Relaxed structures: In0.5Al0.0625Ga0.4375P/Al0.8125Ga0.1875P0.75Sb0.25 on GaAs(001)

Each layer is strained to the substrate's lattice, and an alloy is one quasirandom cell.

A superlattice of the two layers (Al20Ga14In14P41Sb7), relaxed in r2SCAN:
96
Lattice="7.9917 0 0 0 7.9917 0 0 0 33.7945" pbc="T T T"
In 0.029 4 0.589
Ga 3.97 3.879 0.685
In 0.03 7.983 0.72
In 3.976 0.09 0.852
P 5.91 3.951 2.01
P 2.085 4.044 2.108
P 6.037 0.02 2.24
P 1.966 7.909 2.325
Ga 2.039 5.923 3.582
In 5.96 5.917 3.599
In 2 2.045 3.664
In 5.988 2.058 3.671
P 0.114 5.858 4.954
P 3.886 5.972 5.06
P 3.99 1.996 5.198
P 0.002 2.107 5.155
Ga 0.044 4.042 6.442
Ga 3.964 4.023 6.426
In 0.034 7.925 6.433
Ga 3.954 7.946 6.428
P 5.993 4.111 7.669
P 2.011 4.004 7.78
P 5.877 7.878 7.782
P 2.109 7.987 7.891
Ga 2.041 2.043 9.137
In 5.959 2.04 9.125
Ga 2.039 5.954 9.131
Al 5.958 5.952 9.12
P 0.001 5.975 10.343
P 0.113 2.012 10.464
P 3.997 5.864 10.469
P 3.887 2.127 10.59
In 0.05 7.948 11.897
In 3.96 7.951 11.886
In 0.033 4.038 11.957
Ga 3.951 4.045 11.976
P 5.889 4.01 13.321
P 5.994 7.988 13.324
P 2.092 4.125 13.444
P 2.013 7.867 13.454
In 2.037 1.987 14.809
In 5.942 1.985 14.823
Ga 2.025 6.015 14.883
In 5.971 6.017 14.856
P 0.001 1.956 16.271
P 0.098 6.038 16.269
P 3.902 6.046 16.326
P 3.981 1.965 16.398
Al 0.017 3.982 17.435
Ga 3.965 4.025 17.565
Al 0.027 0.028 17.652
Ga 3.955 7.985 17.749
P 6.028 0.027 18.982
P 1.948 0.04 19.09
Sb 1.944 3.966 19.129
Sb 6.03 3.987 19.076
Al 6.143 6.193 20.434
Al 5.999 1.811 20.537
Al 1.821 6.155 20.502
Al 1.986 1.845 20.632
P 4.03 1.891 21.9
P 7.949 1.925 21.913
Sb 4.012 6.035 21.883
P 7.946 6.075 21.938
Al 7.851 3.988 23.153
Al 7.97 0.017 23.335
Al 4.155 3.826 23.251
Ga 4.002 0.091 23.424
P 1.975 0.03 24.663
P 6.006 0.021 24.678
Sb 1.984 3.987 24.666
P 6.026 3.974 24.683
Al 6.007 1.964 26.009
Al 5.989 6.032 25.985
Al 1.984 1.845 26.127
Al 1.998 6.168 26.099
P 4.024 1.934 27.35
P 7.96 1.91 27.348
P 4.023 6.074 27.35
P 7.959 6.091 27.356
Al 0 3.982 28.464
Ga 4.001 4.005 28.54
Ga 4.041 0.011 28.797
Al 7.958 0.036 28.804
P 1.999 0.051 30.099
Sb 1.973 3.975 30.097
Sb 6.024 3.968 30.115
P 6.001 0.055 30.178
Al 6.125 6.138 31.524
Al 1.879 6.156 31.489
Al 2.02 1.866 31.632
Al 5.972 1.882 31.691
P 0.024 1.936 32.915
P 0.017 6.057 32.896
P 3.97 2.01 33.017
Sb 3.991 5.959 32.972
